Relaxed structures from a DFT study of these cases:
- tetrakis(dimethylamido)zirconium adsorbed on a full inhibitor layer of acetic acid (bound by AcOH → C2H3O2* + ½ H2; 6.7 per nm²) on bare Cu(111)
- the reaction Zr(NMe2)4 → C8H23N4Zr* + H* (by C-H scission; Zr(NMe2)4 = tetrakis(dimethylamido)zirconium) at a full inhibitor layer of acetic acid (bound by AcOH → C2H3O2* + ½ H2; 6.7 per nm²) on bare Cu(111)
- the reaction Zr(NMe2)4 → Zr(NMe2)3* + NMe2* (Zr(NMe2)4 = tetrakis(dimethylamido)zirconium) at a full inhibitor layer of acetic acid (bound by AcOH → C2H3O2* + ½ H2; 6.7 per nm²) on bare Cu(111)
- tetrakis(dimethylamido)zirconium adsorbed on a full inhibitor layer of acetic acid (bound by AcOH → C2H3O2* + ½ H2; 6.7 per nm²), less one molecule per cell, on bare Cu(111)
- the reaction Zr(NMe2)4 → Zr(NMe2)3* + NMe2* (Zr(NMe2)4 = tetrakis(dimethylamido)zirconium) at a full inhibitor layer of acetic acid (bound by AcOH → C2H3O2* + ½ H2; 6.7 per nm²), less one molecule per cell, on bare Cu(111)
- the reaction Zr(NMe2)4 → C8H23N4Zr* + H* (by C-H scission; Zr(NMe2)4 = tetrakis(dimethylamido)zirconium) at a full inhibitor layer of acetic acid (bound by AcOH → C2H3O2* + ½ H2; 6.7 per nm²), less one molecule per cell, on bare Cu(111)
- the reaction [C2H3O2]* + Zr(NMe2)4 → NMe2* + [C2H3O2]Zr(NMe2)3* (Zr(NMe2)4 = tetrakis(dimethylamido)zirconium) at a full inhibitor layer of acetic acid (bound by AcOH → C2H3O2* + ½ H2; 6.7 per nm²), less one molecule per cell, on bare Cu(111)

They can include metastable forms and reference structures, such as a clean host or a free molecule. Learned potentials proposed many of the starting structures, and made any amorphous part.

A slab (C26Cu108H51N4O18Zr), relaxed in r2SCAN+rVV10 with the first 54 atoms held:
208
Lattice="13.0813 0 0 -6.5407 11.3288 0 0 0 30" pbc="T T F"
Cu 2.907 0 6
Cu 7.267 0 6
Cu 11.628 0 6
Cu 0.727 1.259 6
Cu 5.087 1.259 6
Cu 9.448 1.259 6
Cu -1.454 2.518 6
Cu 2.907 2.518 6
Cu 7.267 2.518 6
Cu 0.727 3.776 6
Cu 5.087 3.776 6
Cu 9.448 3.776 6
Cu -1.454 5.035 6
Cu 2.907 5.035 6
Cu 7.267 5.035 6
Cu -3.634 6.294 6
Cu 0.727 6.294 6
Cu 5.087 6.294 6
Cu -1.454 7.553 6
Cu 2.907 7.553 6
Cu 7.267 7.553 6
Cu -3.634 8.811 6
Cu 0.727 8.811 6
Cu 5.087 8.811 6
Cu -5.814 10.07 6
Cu -1.453 10.07 6
Cu 2.907 10.07 6
Cu 1.454 0 8.056
Cu 5.814 0 8.056
Cu 10.174 0 8.056
Cu -0.727 1.259 8.056
Cu 3.634 1.259 8.056
Cu 7.994 1.259 8.056
Cu 1.454 2.518 8.056
Cu 5.814 2.518 8.056
Cu 10.174 2.518 8.056
Cu -0.727 3.776 8.056
Cu 3.634 3.776 8.056
Cu 7.994 3.776 8.056
Cu -2.907 5.035 8.056
Cu 1.454 5.035 8.056
Cu 5.814 5.035 8.056
Cu -0.727 6.294 8.056
Cu 3.634 6.294 8.056
Cu 7.994 6.294 8.056
Cu -2.907 7.553 8.056
Cu 1.454 7.553 8.056
Cu 5.814 7.553 8.056
Cu -5.087 8.811 8.056
Cu -0.727 8.811 8.056
Cu 3.634 8.811 8.056
Cu -2.907 10.07 8.056
Cu 1.454 10.07 8.056
Cu 5.814 10.07 8.056
Cu 2.138 1.236 10.103
Cu 6.542 1.232 10.13
Cu 10.9 1.268 10.076
Cu -0.017 2.492 10.073
Cu 4.378 2.488 10.11
Cu 8.706 2.523 10.071
Cu 2.197 3.769 10.063
Cu 6.52 3.771 10.139
Cu -0.021 5.029 10.083
Cu 8.705 5.035 10.145
Cu -2.209 6.258 10.094
Cu 0.001 7.527 10.09
Cu -2.198 8.803 10.064
Cu 2.163 8.772 10.101
Cu 6.519 8.783 10.146
Cu 4.356 10.021 10.072
Cu -4.366 10.054 10.123
Cu 0.001 10.062 10.09
Cu -2.205 11.319 10.094
Cu 2.174 11.317 10.073
Cu 6.541 11.299 10.076
Cu 10.907 3.757 10.16
Cu 4.369 5.022 10.164
Cu 2.177 6.267 10.151
Cu 6.53 6.302 10.166
Cu 4.354 7.511 10.166
Cu 8.696 7.54 10.155
Cu 9.485 1.239 12.048
Cu 2.877 2.488 12.042
Cu 0.743 3.758 11.996
Cu -1.474 7.532 12.013
Cu 5.036 11.292 12.015
Cu 2.872 0.047 12.141
Cu 7.257 2.476 12.114
Cu 9.484 3.757 12.139
Cu 7.259 5.017 12.146
Cu -3.591 8.846 12.134
Cu 0.668 8.769 12.12
Cu -1.451 10.055 12.067
Cu 2.892 10.056 12.056
Cu 7.243 10.09 12.103
Cu 0.645 1.248 12.172
Cu 5.135 1.172 12.16
Cu -1.435 2.53 12.237
Cu 5.055 3.686 12.207
Cu -1.46 5 12.196
Cu 2.869 4.992 12.169
Cu -3.618 6.283 12.197
Cu 0.677 6.258 12.163
Cu 2.843 7.528 12.172
Cu 7.269 7.594 12.247
Cu 5.025 8.815 12.192
Cu 0.805 11.286 12.153
Cu 5.078 6.261 12.253
O 8.623 2.615 13.678
N -0.455 1.784 13.789
O -0.435 5.553 13.937
O -3.001 8.833 14.034
O 0.11 9.034 14.025
O -5.795 10.18 14.025
H 11.199 0.205 14.062
O 5.154 0.524 14.084
O 2.92 0.593 14.063
O 2.788 4.709 14.118
O 7.257 5.059 14.08
O -3.186 6.594 14.1
O 2.822 7.739 14.12
O 4.635 9.054 14.139
O 1.342 10.9 14.116
H 0.958 3.333 14.167
O 4.618 3.415 14.159
O 5.317 6.168 14.248
O 7.364 7.958 14.231
C 11.84 0.895 14.637
C -3.023 7.718 14.64
C 4.029 0.543 14.659
C 0.433 2.522 14.682
C 3.668 4.033 14.716
C 6.362 5.664 14.737
C 3.723 8.392 14.708
C 7.308 9.121 14.705
C 0.655 9.985 14.655
C 8.6 2.807 14.943
H 1.191 1.846 15.1
H 6.512 2.937 15.24
C -0.442 5.615 15.203
H 12.487 0.277 15.265
H 11.169 1.485 15.275
H 7.192 1.353 15.437
H 0.708 7.378 15.37
H -0.126 2.967 15.516
O 9.609 3.272 15.528
H 1.59 5.91 15.633
C 7.364 2.405 15.666
O -1.305 5.042 15.927
C 0.643 6.406 15.854
C -2.806 7.749 16.125
C 0.49 10.003 16.15
C 4.006 0.471 16.161
C 3.539 3.948 16.213
C 6.584 5.714 16.224
C 3.717 8.399 16.213
C 7.26 9.309 16.199
H -1.733 7.682 16.315
H 7.651 5.819 16.423
H -2.432 10.749 16.442
H 9.355 0.753 16.461
H 2.577 3.493 16.457
H -3.168 8.683 16.547
H -0.291 9.313 16.46
H 6.253 9.638 16.462
H -5.134 10.106 16.487
H 0.257 11.008 16.489
H 3.062 0.846 16.552
H 4.846 1.017 16.588
H 3.54 4.957 16.629
H -3.278 6.891 16.599
H 2.845 7.886 16.61
H 4.619 7.893 16.556
H 3.76 9.426 16.579
H 1.431 9.711 16.617
H 7.461 2.57 16.737
H 4.341 3.362 16.656
H 6.254 4.774 16.669
H 6.028 6.526 16.684
H 7.491 8.391 16.735
H 0.489 6.495 16.927
Zr 10.735 3.748 17.305
C 9.435 0.747 17.55
H 0.913 1.71 17.634
H 12.345 1.109 17.85
H 3.609 11.278 17.826
H 8.46 0.439 17.958
N 9.851 2.019 18.073
N -0.529 3.175 18.136
H 1.365 4.141 18.128
C -0.01 1.832 18.227
N 9.885 5.195 18.509
H -1.572 6.53 18.533
H 0.008 5.142 18.65
C 0.411 4.128 18.677
H 8.089 4.13 18.742
H 7.932 5.886 18.94
H -3.114 7.253 18.983
C 8.586 5.022 19.13
C -2.507 6.339 19.064
H 0.242 1.561 19.265
C 9.964 1.932 19.519
H 0.648 3.901 19.728
H 10.672 1.147 19.828
H 10.313 2.874 19.948
H 8.992 1.696 19.979
H -2.272 6.198 20.13
H 8.67 4.913 20.223

A slab (C26Cu108H51N4O18Zr), relaxed in r2SCAN+rVV10 with the first 54 atoms held:
208
Lattice="13.0813 0 0 -6.5407 11.3288 0 0 0 30" pbc="T T F"
Cu 2.907 0 6
Cu 7.267 0 6
Cu 11.628 0 6
Cu 0.727 1.259 6
Cu 5.087 1.259 6
Cu 9.448 1.259 6
Cu -1.454 2.518 6
Cu 2.907 2.518 6
Cu 7.267 2.518 6
Cu 0.727 3.776 6
Cu 5.087 3.776 6
Cu 9.448 3.776 6
Cu -1.454 5.035 6
Cu 2.907 5.035 6
Cu 7.267 5.035 6
Cu -3.634 6.294 6
Cu 0.727 6.294 6
Cu 5.087 6.294 6
Cu -1.454 7.553 6
Cu 2.907 7.553 6
Cu 7.267 7.553 6
Cu -3.634 8.811 6
Cu 0.727 8.811 6
Cu 5.087 8.811 6
Cu -5.814 10.07 6
Cu -1.453 10.07 6
Cu 2.907 10.07 6
Cu 1.454 0 8.056
Cu 5.814 0 8.056
Cu 10.174 0 8.056
Cu -0.727 1.259 8.056
Cu 3.634 1.259 8.056
Cu 7.994 1.259 8.056
Cu 1.454 2.518 8.056
Cu 5.814 2.518 8.056
Cu 10.174 2.518 8.056
Cu -0.727 3.776 8.056
Cu 3.634 3.776 8.056
Cu 7.994 3.776 8.056
Cu -2.907 5.035 8.056
Cu 1.454 5.035 8.056
Cu 5.814 5.035 8.056
Cu -0.727 6.294 8.056
Cu 3.634 6.294 8.056
Cu 7.994 6.294 8.056
Cu -2.907 7.553 8.056
Cu 1.454 7.553 8.056
Cu 5.814 7.553 8.056
Cu -5.087 8.811 8.056
Cu -0.727 8.811 8.056
Cu 3.634 8.811 8.056
Cu -2.907 10.07 8.056
Cu 1.454 10.07 8.056
Cu 5.814 10.07 8.056
Cu 6.546 1.242 10.132
Cu 2.132 1.251 10.097
Cu 10.901 1.261 10.07
Cu -0.02 2.496 10.077
Cu 4.371 2.491 10.117
Cu 8.703 2.521 10.075
Cu 10.895 3.746 10.144
Cu 2.204 3.763 10.083
Cu -0.011 5.022 10.069
Cu 8.704 5.026 10.136
Cu -2.195 6.259 10.084
Cu 2.18 6.268 10.141
Cu -0.018 7.529 10.12
Cu 8.703 7.55 10.145
Cu -2.191 8.794 10.077
Cu 2.153 8.766 10.099
Cu 4.356 10.014 10.07
Cu -4.371 10.062 10.105
Cu 0 10.063 10.095
Cu -2.197 11.319 10.085
Cu 2.173 11.312 10.064
Cu 6.539 11.298 10.076
Cu 6.522 3.773 10.151
Cu 4.372 5.028 10.161
Cu 6.536 6.303 10.169
Cu 4.355 7.513 10.169
Cu 6.517 8.782 10.154
Cu 9.477 1.239 12.029
Cu 0.75 3.739 12.009
Cu 2.888 10.043 12.037
Cu 5.029 11.272 12.011
Cu 2.865 0.044 12.088
Cu 5.157 1.178 12.147
Cu 2.88 2.47 12.09
Cu 7.278 2.488 12.141
Cu -1.461 4.968 12.13
Cu 0.694 6.262 12.134
Cu 9.458 6.272 12.145
Cu -1.498 7.512 12.077
Cu 0.656 8.779 12.144
Cu -3.607 8.891 12.128
Cu -1.455 10.058 12.069
Cu 7.24 10.092 12.111
Cu 0.81 11.295 12.145
Cu 0.617 1.238 12.173
Cu -1.443 2.522 12.226
Cu 5.066 3.7 12.197
Cu 9.484 3.76 12.164
Cu 2.88 4.992 12.166
Cu 7.282 5.031 12.163
Cu 2.846 7.53 12.171
Cu 7.309 7.598 12.25
Cu 5.034 8.805 12.213
Cu 5.097 6.269 12.252
O 8.621 2.676 13.75
N -0.548 1.687 13.787
O -0.23 5.308 13.784
H 10.96 0.216 13.897
O 2.9 0.943 13.924
O -2.349 7.075 13.893
O -5.762 10.186 14.045
O 5.1 0.599 14.095
O 4.618 3.484 14.139
O 2.746 4.713 14.124
O 7.312 5.128 14.106
O 2.811 7.75 14.116
O 0.123 9.123 14.069
O -3 9.197 14.111
O 1.361 10.985 14.098
O 5.348 6.199 14.245
O 7.512 7.964 14.233
O 4.665 9.009 14.178
H 0.977 3.059 14.353
C 11.637 0.811 14.541
C 3.954 0.717 14.597
C -2.69 8.083 14.595
C 3.651 4.062 14.709
C 3.717 8.38 14.724
C 7.395 9.123 14.715
C 0.712 10.066 14.672
C 0.329 2.292 14.783
C 6.393 5.711 14.75
C 8.487 2.857 15.011
C -0.416 5.485 15.027
H 12.199 0.094 15.147
H 6.363 2.861 15.083
H 10.987 1.413 15.186
H 0.964 1.521 15.236
H 0.38 7.412 15.216
H 7.12 1.354 15.515
C 7.202 2.435 15.633
H -0.269 2.752 15.581
H 1.509 6.137 15.557
O 9.414 3.321 15.714
O -1.31 4.854 15.658
C 0.475 6.449 15.721
C 3.812 0.548 16.083
C -2.733 7.858 16.077
C 3.529 3.927 16.203
C 6.564 5.768 16.244
C 3.662 8.363 16.23
C 7.317 9.291 16.21
C 0.601 10.114 16.172
H -3.425 7.034 16.266
H -2.647 10.809 16.293
H 2.845 0.902 16.434
H 2.665 3.297 16.421
H -1.75 7.547 16.428
H -0.24 10.767 16.416
H 7.591 5.535 16.524
H 6.266 9.447 16.465
H -5.216 10.183 16.511
H 4.621 1.062 16.604
H 4.414 3.47 16.638
H 6.281 6.752 16.613
H 4.343 7.582 16.573
H 2.661 8.123 16.581
H -3.059 8.742 16.618
H 0.399 9.129 16.588
H 3.994 9.315 16.645
H 1.5 10.541 16.612
H 7.162 2.72 16.683
H 3.343 4.904 16.651
H 5.902 5.036 16.709
H 7.683 8.417 16.741
H 10.091 0.22 16.826
H 0.24 6.519 16.781
H 0.835 4.19 17.096
H 8.904 1.435 17.303
Zr 10.791 3.913 17.312
H 12.425 0.469 17.599
C 9.829 0.949 17.612
N 10.889 1.905 17.836
C 0.723 4.334 18.171
C 12.063 1.215 18.326
H 1.283 5.244 18.446
H 9.615 0.374 18.528
H -0.208 1.915 18.523
N -0.668 4.411 18.539
N 9.351 4.808 18.48
H -2.735 6.652 18.614
H 8.575 6.778 18.621
H 8.217 3.059 18.737
H 1.237 3.495 18.673
H 7.271 4.558 18.803
C 9.429 6.169 18.96
C 8.237 4.1 19.068
H 11.847 0.673 19.26
C -0.789 4.528 19.978
H 9.433 6.205 20.06
H 8.302 4.094 20.167
H -1.836 4.567 20.279
H -0.287 5.434 20.354
H -0.323 3.671 20.492

A slab (C18Cu108H27O18), relaxed in r2SCAN+rVV10 with the first 54 atoms held:
171
Lattice="13.0813 0 0 -6.5407 11.3288 0 0 0 25" pbc="T T F"
Cu 2.907 0 6
Cu 7.267 0 6
Cu 11.628 0 6
Cu 0.727 1.259 6
Cu 5.087 1.259 6
Cu 9.448 1.259 6
Cu -1.454 2.518 6
Cu 2.907 2.518 6
Cu 7.267 2.518 6
Cu 0.727 3.776 6
Cu 5.087 3.776 6
Cu 9.448 3.776 6
Cu -1.454 5.035 6
Cu 2.907 5.035 6
Cu 7.267 5.035 6
Cu -3.634 6.294 6
Cu 0.727 6.294 6
Cu 5.087 6.294 6
Cu -1.454 7.553 6
Cu 2.907 7.553 6
Cu 7.267 7.553 6
Cu -3.634 8.811 6
Cu 0.727 8.811 6
Cu 5.087 8.811 6
Cu -5.814 10.07 6
Cu -1.453 10.07 6
Cu 2.907 10.07 6
Cu 1.454 0 8.056
Cu 5.814 0 8.056
Cu 10.174 0 8.056
Cu -0.727 1.259 8.056
Cu 3.634 1.259 8.056
Cu 7.994 1.259 8.056
Cu 1.454 2.518 8.056
Cu 5.814 2.518 8.056
Cu 10.174 2.518 8.056
Cu -0.727 3.776 8.056
Cu 3.634 3.776 8.056
Cu 7.994 3.776 8.056
Cu -2.907 5.035 8.056
Cu 1.454 5.035 8.056
Cu 5.814 5.035 8.056
Cu -0.727 6.294 8.056
Cu 3.634 6.294 8.056
Cu 7.994 6.294 8.056
Cu -2.907 7.553 8.056
Cu 1.454 7.553 8.056
Cu 5.814 7.553 8.056
Cu -5.087 8.811 8.056
Cu -0.727 8.811 8.056
Cu 3.634 8.811 8.056
Cu -2.907 10.07 8.056
Cu 1.454 10.07 8.056
Cu 5.814 10.07 8.056
Cu 4.336 0.009 10.089
Cu 2.174 1.244 10.136
Cu 6.535 1.227 10.077
Cu 10.893 1.259 10.09
Cu -0.015 2.5 10.145
Cu 4.337 2.513 10.078
Cu 8.711 2.503 10.058
Cu 2.163 3.75 10.1
Cu -2.175 3.765 10.128
Cu 6.53 3.774 10.071
Cu 0.005 5.011 10.091
Cu 4.368 5.035 10.111
Cu 8.714 5.014 10.12
Cu -2.185 6.276 10.097
Cu 2.159 6.298 10.115
Cu -0.015 7.546 10.131
Cu 8.705 7.523 10.132
Cu -2.199 8.792 10.057
Cu 6.535 8.798 10.132
Cu -4.365 10.046 10.123
Cu 0.017 10.045 10.08
Cu 4.336 10.018 10.115
Cu 2.173 11.295 10.135
Cu 6.528 11.305 10.065
Cu 6.532 6.298 10.157
Cu 4.357 7.526 10.178
Cu 2.165 8.791 10.155
Cu 7.261 2.495 12.026
Cu -1.464 10.086 11.997
Cu 5.039 11.317 12.036
Cu 0.696 1.222 12.117
Cu 9.412 1.227 12.082
Cu 5.08 1.252 12.092
Cu 9.456 3.711 12.123
Cu 5.065 3.752 12.08
Cu -1.447 5.016 12.117
Cu 2.887 5.023 12.062
Cu 7.262 4.986 12.121
Cu 9.449 6.193 12.143
Cu 0.694 6.274 12.136
Cu -1.507 7.586 12.099
Cu -3.632 8.804 12.132
Cu -5.815 10.097 12.118
Cu 2.877 2.513 12.166
Cu 11.64 2.489 12.214
Cu 0.744 3.736 12.161
Cu 2.863 7.514 12.192
Cu 7.291 7.557 12.198
Cu 0.664 8.804 12.195
Cu 5.102 8.796 12.183
Cu 2.893 10.066 12.209
Cu -3.583 11.295 12.189
Cu 0.693 11.324 12.157
Cu 5.065 6.232 12.258
O 5.327 2.538 13.784
O 9.174 2.478 13.785
O 0.627 0.055 13.858
O -0.398 5.815 13.87
O -2.628 8.278 13.857
O 7.21 4.812 14.051
O -3.357 6.179 14.117
O 2.784 7.672 14.13
O 0.139 9.018 14.119
O 5.422 8.966 14.115
O 0.186 11.265 14.071
O 11.359 2.361 14.242
O 3.135 2.681 14.167
O 0.702 3.889 14.151
O 5.231 5.862 14.224
O 7.419 7.956 14.168
O 2.861 9.921 14.175
O -3.719 11.197 14.234
C 1.661 0.138 14.616
C 10.162 2.259 14.582
C 4.309 2.544 14.565
C 0.093 4.878 14.601
C -2.982 7.278 14.576
C -0.016 10.156 14.642
C 6.263 5.316 14.708
C 6.447 8.552 14.713
C 2.854 8.783 14.723
H 9.612 0.716 15.871
H 1.629 1.735 15.944
C 1.429 0.662 16.001
C 9.803 1.79 15.958
C 4.566 2.339 16.028
C -0.547 10.217 16.05
H -1.627 10.371 15.964
C -0.112 5.005 16.081
C -2.888 7.461 16.061
C 6.417 5.283 16.207
C 2.885 8.733 16.227
C 6.49 8.786 16.2
H 0.393 0.523 16.301
H 4.259 1.32 16.269
H 8.883 2.267 16.292
H 5.622 2.451 16.256
H -1.184 4.965 16.282
H -1.833 7.426 16.336
H -3.266 8.445 16.334
H 0.255 5.977 16.413
H 6.079 9.769 16.424
H 6.874 4.344 16.514
H 7.109 6.083 16.478
H 3.958 3.024 16.617
H 0.395 4.202 16.61
H -3.427 6.673 16.583
H 3.381 7.822 16.557
H 1.854 8.708 16.588
H 7.501 8.691 16.591
H -0.374 9.285 16.582
H 3.376 9.615 16.635
H -0.117 11.061 16.585
H 2.115 0.212 16.717
H 10.619 1.958 16.656
H 5.467 5.441 16.713
H 5.851 8.046 16.684

A slab (C26Cu108H51N4O18Zr), relaxed in r2SCAN+rVV10 with the first 54 atoms held:
208
Lattice="13.0813 0 0 -6.5407 11.3288 0 0 0 30" pbc="T T F"
Cu 2.907 0 6
Cu 7.267 0 6
Cu 11.628 0 6
Cu 0.727 1.259 6
Cu 5.087 1.259 6
Cu 9.448 1.259 6
Cu -1.454 2.518 6
Cu 2.907 2.518 6
Cu 7.267 2.518 6
Cu 0.727 3.776 6
Cu 5.087 3.776 6
Cu 9.448 3.776 6
Cu -1.454 5.035 6
Cu 2.907 5.035 6
Cu 7.267 5.035 6
Cu -3.634 6.294 6
Cu 0.727 6.294 6
Cu 5.087 6.294 6
Cu -1.454 7.553 6
Cu 2.907 7.553 6
Cu 7.267 7.553 6
Cu -3.634 8.811 6
Cu 0.727 8.811 6
Cu 5.087 8.811 6
Cu -5.814 10.07 6
Cu -1.453 10.07 6
Cu 2.907 10.07 6
Cu 1.454 0 8.056
Cu 5.814 0 8.056
Cu 10.174 0 8.056
Cu -0.727 1.259 8.056
Cu 3.634 1.259 8.056
Cu 7.994 1.259 8.056
Cu 1.454 2.518 8.056
Cu 5.814 2.518 8.056
Cu 10.174 2.518 8.056
Cu -0.727 3.776 8.056
Cu 3.634 3.776 8.056
Cu 7.994 3.776 8.056
Cu -2.907 5.035 8.056
Cu 1.454 5.035 8.056
Cu 5.814 5.035 8.056
Cu -0.727 6.294 8.056
Cu 3.634 6.294 8.056
Cu 7.994 6.294 8.056
Cu -2.907 7.553 8.056
Cu 1.454 7.553 8.056
Cu 5.814 7.553 8.056
Cu -5.087 8.811 8.056
Cu -0.727 8.811 8.056
Cu 3.634 8.811 8.056
Cu -2.907 10.07 8.056
Cu 1.454 10.07 8.056
Cu 5.814 10.07 8.056
Cu 2.134 1.227 10.099
Cu 6.539 1.224 10.056
Cu 10.885 1.253 10.104
Cu -0.022 2.481 10.07
Cu 4.354 2.516 10.052
Cu 8.724 2.516 10.067
Cu 2.185 3.785 10.056
Cu 6.512 3.787 10.084
Cu -0.017 5.033 10.078
Cu 8.71 5.023 10.129
Cu -2.197 6.262 10.09
Cu 0.01 7.529 10.096
Cu 8.706 7.535 10.147
Cu -2.199 8.803 10.075
Cu 2.175 8.783 10.146
Cu 0.013 10.032 10.074
Cu 4.339 10.016 10.117
Cu -2.211 11.319 10.059
Cu 2.18 11.304 10.139
Cu 6.538 11.28 10.107
Cu 10.911 3.755 10.156
Cu 4.357 5.041 10.161
Cu 2.188 6.275 10.173
Cu 6.531 6.303 10.158
Cu 4.364 7.526 10.188
Cu 6.546 8.804 10.165
Cu -4.368 10.038 10.155
Cu 5.079 1.274 12.025
Cu 2.862 2.494 12.013
Cu 7.246 2.478 12.007
Cu 0.739 3.752 11.989
Cu -1.464 7.543 12.027
Cu -1.473 10.094 12.024
Cu 5.039 11.283 12.041
Cu 2.936 0.053 12.129
Cu 9.399 1.256 12.137
Cu 5.06 3.703 12.137
Cu 9.462 3.747 12.143
Cu 7.269 4.968 12.123
Cu 0.691 11.321 12.118
Cu 0.664 1.242 12.17
Cu -1.429 2.518 12.211
Cu -1.445 4.997 12.175
Cu 2.87 4.974 12.225
Cu 9.472 6.245 12.151
Cu 0.711 6.259 12.16
Cu 2.885 7.521 12.214
Cu 7.295 7.545 12.205
Cu -3.573 8.802 12.182
Cu 0.671 8.76 12.157
Cu 5.109 8.803 12.194
Cu -5.755 10.106 12.243
Cu 2.857 10.072 12.192
Cu 5.083 6.232 12.27
N -0.5 1.717 13.768
O -0.539 10.924 13.796
O 9.388 2.617 13.869
O -0.415 5.62 13.878
H 11.102 0.163 13.965
O 4.627 3.117 14.008
O 7.203 4.741 14.044
O 3.099 0.278 14.093
O -3.335 6.354 14.078
O -3.031 8.579 14.1
O 0.075 8.808 14.125
O 5.373 8.918 14.13
O 2.811 4.426 14.167
O 5.289 5.899 14.24
O 2.801 7.736 14.153
O 7.282 7.75 14.173
O 2.717 9.984 14.161
O -5.351 10.452 14.208
H 0.735 3.378 14.256
H 6.819 2.131 14.501
C -0.363 9.903 14.546
C 11.803 0.771 14.565
C 0.351 2.453 14.691
C 3.684 3.661 14.658
C 6.282 5.289 14.716
C -3.167 7.452 14.665
C 6.345 8.38 14.727
C 2.789 8.853 14.731
C -4.375 11.045 14.731
H 7.854 0.796 15.002
H 1.218 1.862 15.006
C 8.822 2.666 15.01
H 12.443 0.065 15.098
C -0.46 5.537 15.143
C 7.597 1.836 15.211
H 11.178 1.315 15.288
H 0.513 7.354 15.543
H -0.21 2.711 15.598
O -1.306 4.802 15.728
H 1.527 5.95 15.698
C 0.528 6.335 15.924
O 9.29 3.33 15.969
C -0.742 10.065 15.986
H -1.825 10.185 16.016
C 3.599 3.346 16.126
H 7.207 1.931 16.223
C 6.423 5.171 16.209
C -3.067 7.41 16.165
C 6.351 8.496 16.227
C 2.839 8.863 16.235
C -4.335 11.115 16.24
H 2.704 2.749 16.306
H -2.015 7.333 16.448
H -0.298 10.976 16.388
H 4.471 2.785 16.453
H 6.485 4.118 16.479
H 7.372 5.62 16.505
H 6.209 9.54 16.507
H 1.286 0.24 16.613
H 3.063 0.36 16.584
H -3.59 6.539 16.555
H 2.955 7.855 16.628
H 5.509 7.929 16.624
H -3.456 8.324 16.607
H -0.451 9.202 16.581
H 1.924 9.31 16.628
H 3.669 9.493 16.555
H -4.295 10.105 16.647
H 3.496 4.268 16.698
H 5.597 5.643 16.734
H 7.276 8.113 16.651
H 9.647 0.373 16.89
H 0.995 4.008 17.02
H 0.323 6.286 16.99
Zr 10.833 3.851 17.41
H 12.11 0.232 17.48
C 9.626 0.993 17.801
H 8.713 1.586 17.774
N 10.8 1.832 17.917
C 0.896 4.014 18.104
C 11.947 1.014 18.241
H -0.228 1.615 18.302
H 1.359 3.086 18.485
H 7.977 3.481 18.545
N -0.482 4.126 18.498
H 1.514 4.844 18.49
N 9.526 4.894 18.615
H 9.551 0.307 18.659
H -2.218 6.48 18.94
H 7.452 5.114 18.965
H -3.931 6.934 19.032
C 8.263 4.38 19.095
H 11.814 0.494 19.203
C -3.205 6.138 19.263
C -0.591 4.043 19.944
H 8.304 4.125 20.165
H -0.155 3.107 20.328
H -1.634 4.076 20.263
H -0.058 4.872 20.436
H -3.177 6.033 20.358
